Relaxed structures: monolayer Sb2Te3 on Fe(110)

The learned potential PET-MAD placed the sheet on the contact. DFT then relaxed the sheet and the contact's outer planes.

The sheet on a slab of the contact (Fe55Sb8Te12), relaxed in r2SCAN+rVV10:
75
Lattice="0 7.3843 0 -8.5266 0 0 0 0 31.1698" pbc="T T F"
Fe 0 0 6.503
Fe -6.201 0.671 6.503
Fe -3.876 1.343 6.503
Fe -1.55 2.014 6.503
Fe -7.752 2.685 6.503
Fe -5.426 3.357 6.503
Fe -3.101 4.028 6.503
Fe -0.775 4.699 6.503
Fe -6.976 5.37 6.503
Fe -4.651 6.042 6.503
Fe -2.325 6.713 6.503
Fe -4.263 0 8.508
Fe -1.938 0.671 8.508
Fe -8.139 1.343 8.508
Fe -5.814 2.014 8.508
Fe -3.488 2.685 8.508
Fe -1.163 3.357 8.508
Fe -7.364 4.028 8.508
Fe -5.039 4.699 8.508
Fe -2.713 5.37 8.508
Fe -0.388 6.042 8.508
Fe -6.589 6.713 8.508
Fe 0 0 10.538
Fe -6.201 0.671 10.538
Fe -3.876 1.343 10.538
Fe -1.55 2.014 10.538
Fe -7.752 2.685 10.538
Fe -5.426 3.357 10.538
Fe -3.101 4.028 10.538
Fe -0.775 4.699 10.538
Fe -6.976 5.37 10.538
Fe -4.651 6.042 10.538
Fe -2.325 6.713 10.538
Fe -4.263 0 12.566
Fe -1.938 0.671 12.566
Fe -8.139 1.343 12.566
Fe -5.814 2.014 12.566
Fe -3.488 2.685 12.566
Fe -1.163 3.357 12.566
Fe -7.364 4.028 12.566
Fe -5.039 4.699 12.566
Fe -2.713 5.37 12.566
Fe -0.388 6.042 12.566
Fe -6.589 6.713 12.566
Fe -0.011 0.001 14.536
Fe -5.428 3.359 14.48
Fe -6.216 0.663 14.648
Fe -3.888 1.354 14.627
Fe -1.555 1.949 14.555
Fe -7.762 2.712 14.626
Fe -0.762 4.759 14.591
Fe -6.951 5.358 14.618
Fe -4.638 6.034 14.591
Fe -2.314 6.745 14.553
Fe -3.088 4.012 14.668
Te -1.253 3.304 16.764
Te -7.586 6.888 16.877
Te -3.449 6.905 16.899
Te -5.526 3.195 16.95
Sb -5.529 0.763 18.709
Sb -7.648 4.446 18.741
Sb -3.413 4.449 18.71
Sb -1.25 0.718 18.799
Te -7.681 1.994 20.634
Te -3.411 1.982 20.739
Te -5.569 5.652 20.725
Te -1.299 5.744 20.661
Sb -5.527 3.224 22.717
Sb -7.645 6.885 22.683
Sb -3.414 6.955 22.681
Sb -1.312 3.188 22.761
Te -5.575 0.744 24.403
Te -1.32 0.796 24.422
Te -3.419 4.431 24.41
Te -7.695 4.488 24.405

The sheet on a slab of the contact (Fe66Sb8Te12), relaxed in r2SCAN+rVV10:
86
Lattice="0 7.3843 0 -8.5266 0 0 0 0 33.029" pbc="T T F"
Fe -4.263 0 6.406
Fe -1.938 0.671 6.406
Fe -8.139 1.343 6.406
Fe -5.814 2.014 6.406
Fe -3.488 2.685 6.406
Fe -1.163 3.357 6.406
Fe -7.364 4.028 6.406
Fe -5.039 4.699 6.406
Fe -2.713 5.37 6.406
Fe -0.388 6.042 6.406
Fe -6.589 6.713 6.406
Fe 0 0 8.414
Fe -6.201 0.671 8.414
Fe -3.876 1.343 8.414
Fe -1.55 2.014 8.414
Fe -7.752 2.685 8.414
Fe -5.426 3.357 8.414
Fe -3.101 4.028 8.414
Fe -0.775 4.699 8.414
Fe -6.976 5.37 8.414
Fe -4.651 6.042 8.414
Fe -2.325 6.713 8.414
Fe -4.263 0 10.444
Fe -1.938 0.671 10.444
Fe -8.139 1.343 10.444
Fe -5.814 2.014 10.444
Fe -3.488 2.685 10.444
Fe -1.163 3.357 10.444
Fe -7.364 4.028 10.444
Fe -5.039 4.699 10.444
Fe -2.713 5.37 10.444
Fe -0.388 6.042 10.444
Fe -6.589 6.713 10.444
Fe 0 0 12.476
Fe -6.201 0.671 12.476
Fe -3.876 1.343 12.476
Fe -1.55 2.014 12.476
Fe -7.752 2.685 12.476
Fe -5.426 3.357 12.476
Fe -3.101 4.028 12.476
Fe -0.775 4.699 12.476
Fe -6.976 5.37 12.476
Fe -4.651 6.042 12.476
Fe -2.325 6.713 12.476
Fe -4.263 0 14.505
Fe -1.938 0.671 14.505
Fe -8.139 1.343 14.505
Fe -5.814 2.014 14.505
Fe -3.488 2.685 14.505
Fe -1.163 3.357 14.505
Fe -7.364 4.028 14.505
Fe -5.039 4.699 14.505
Fe -2.713 5.37 14.505
Fe -0.388 6.042 14.505
Fe -6.589 6.713 14.505
Fe -5.428 3.357 16.423
Fe -0.01 0.002 16.481
Fe -1.556 1.946 16.498
Fe -0.764 4.758 16.535
Fe -4.64 6.043 16.539
Fe -2.314 6.745 16.492
Fe -6.218 0.667 16.588
Fe -3.888 1.353 16.57
Fe -7.761 2.716 16.567
Fe -3.093 4.007 16.613
Fe -6.952 5.352 16.557
Te -1.232 3.293 18.702
Te -7.555 6.865 18.81
Te -3.421 6.872 18.847
Te -5.497 3.172 18.89
Sb -5.501 0.74 20.648
Sb -3.393 4.428 20.648
Sb -1.219 0.696 20.742
Sb -7.624 4.42 20.695
Te -7.658 1.989 22.571
Te -1.274 5.736 22.602
Te -3.401 1.967 22.699
Te -5.535 5.641 22.672
Sb -7.621 6.865 24.631
Sb -3.387 6.937 24.626
Sb -5.492 3.202 24.659
Sb -1.29 3.175 24.722
Te -5.548 0.732 26.349
Te -1.284 0.791 26.376
Te -3.394 4.41 26.375
Te -7.682 4.494 26.357
